Relaxed point defects in Se5V3Gd4O4 (R-3m)

Each is one defect in a periodic cell, named by the atoms that it adds and removes. Nearby atoms may have rearranged, and its site needn't be the most stable one. Unless it was free, the lattice is the bulk crystal's, which may come from another functional.

One V vacancy (Gd32O32Se40V23, net moment 2.1 μB), relaxed in r2SCAN:
127
Lattice="-7.7547 -6.6281 -0.0148 -23.264 -6.6281 -0.0148 -1.9387 -1.155 -22.8887" pbc="T T T"
Se -23.256 -11.1 -22.897
Se -21.346 -7.798 -22.886
Se -17.433 -7.799 -22.886
Se -7.758 -4.468 -22.879
V -29.052 -12.129 -21.392
V -25.223 -12.126 -21.39
V -23.33 -8.865 -21.358
V -19.387 -8.869 -21.375
V -15.444 -8.857 -21.357
V -13.552 -5.601 -21.361
V -9.699 -5.611 -21.371
Se -31.002 -13.268 -19.956
Se -21.335 -9.955 -19.955
Se -25.175 -9.983 -19.89
Se -19.384 -6.645 -19.939
Se -15.519 -6.637 -19.939
Se -11.625 -6.586 -19.926
Se -5.841 -3.356 -19.878
Se -9.681 -3.332 -19.944
Gd -23.274 -11.055 -17.906
Gd -27.14 -11.046 -17.927
Gd -13.559 -7.753 -17.924
Gd -21.322 -7.749 -17.882
Gd -17.447 -7.749 -17.883
Gd -11.63 -4.443 -17.897
Gd -7.741 -4.427 -17.892
Gd -1.946 -1.125 -17.908
O -29.075 -12.173 -17.307
O -23.254 -8.832 -17.302
O -19.384 -8.836 -17.308
O -15.515 -8.833 -17.303
O -17.451 -5.545 -17.292
O -13.568 -5.533 -17.302
O -9.691 -5.533 -17.301
O -3.876 -2.208 -17.292
O -27.14 -11.064 -15.578
O -23.269 -11.067 -15.568
O -21.32 -7.76 -15.557
O -17.449 -7.761 -15.558
O -13.568 -7.758 -15.572
O -11.63 -4.444 -15.556
O -7.746 -4.438 -15.553
O -1.938 -1.13 -15.556
Gd -29.074 -12.165 -14.998
Gd -23.267 -8.851 -14.99
Gd -19.385 -8.858 -14.985
Gd -15.503 -8.85 -14.99
Gd -17.452 -5.537 -14.983
Gd -13.571 -5.541 -14.993
Gd -9.689 -5.541 -14.992
Gd -3.876 -2.221 -14.981
Se -31.018 -13.272 -12.934
Se -25.203 -9.958 -12.925
Se -21.325 -9.961 -12.926
Se -19.386 -6.645 -12.917
Se -15.508 -6.644 -12.919
Se -11.631 -6.644 -12.921
Se -9.691 -3.333 -12.911
Se -5.813 -3.33 -12.91
V -29.079 -12.186 -11.465
V -23.263 -8.873 -11.458
V -19.386 -8.874 -11.458
V -15.508 -8.872 -11.458
V -17.447 -5.558 -11.45
V -13.569 -5.559 -11.452
V -9.693 -5.559 -11.452
V -3.877 -2.243 -11.444
Se -27.141 -11.099 -9.987
Se -23.263 -11.1 -9.987
Se -21.324 -7.786 -9.98
Se -17.447 -7.786 -9.979
Se -13.57 -7.785 -9.979
Se -11.632 -4.472 -9.972
Se -7.754 -4.471 -9.972
Se -1.938 -1.157 -9.965
Gd -29.079 -12.205 -7.94
Gd -23.264 -8.892 -7.932
Gd -19.388 -8.891 -7.931
Gd -15.508 -8.89 -7.931
Gd -17.448 -5.578 -7.924
Gd -13.571 -5.577 -7.924
Gd -9.693 -5.578 -7.926
Gd -3.877 -2.264 -7.917
O -31.018 -13.302 -7.353
O -25.202 -9.989 -7.345
O -21.326 -9.988 -7.342
O -19.387 -6.673 -7.335
O -15.509 -6.673 -7.335
O -11.632 -6.673 -7.337
O -9.694 -3.359 -7.33
O -5.815 -3.36 -7.329
O -29.08 -12.215 -5.612
O -23.265 -8.9 -5.605
O -19.39 -8.899 -5.604
O -15.507 -8.899 -5.605
O -17.448 -5.588 -5.597
O -13.571 -5.586 -5.597
O -9.693 -5.589 -5.6
O -3.877 -2.273 -5.591
Gd -31.018 -13.311 -5.032
Gd -25.203 -10 -5.022
Gd -21.327 -9.997 -5.018
Gd -19.388 -6.681 -5.011
Gd -15.508 -6.68 -5.011
Gd -11.632 -6.683 -5.017
Gd -9.694 -3.368 -5.011
Gd -5.815 -3.369 -5.005
Se -27.136 -11.098 -2.976
Se -23.275 -11.096 -2.978
Se -21.336 -7.782 -2.969
Se -17.448 -7.787 -2.983
Se -13.559 -7.79 -2.974
Se -11.627 -4.476 -2.976
Se -7.764 -4.475 -2.976
Se -1.937 -1.168 -2.96
V -29.099 -12.175 -1.516
V -23.286 -8.866 -1.483
V -19.389 -8.884 -1.541
V -17.452 -5.577 -1.478
V -13.564 -5.564 -1.511
V -9.696 -5.608 -1.501
V -7.75 -2.252 -1.527
V -3.85 -2.234 -1.47
Se -25.201 -10.031 -0.035
Se -11.675 -6.586 -0.043
Se -7.72 -6.589 -0.039
Se -9.689 -3.326 -0.008
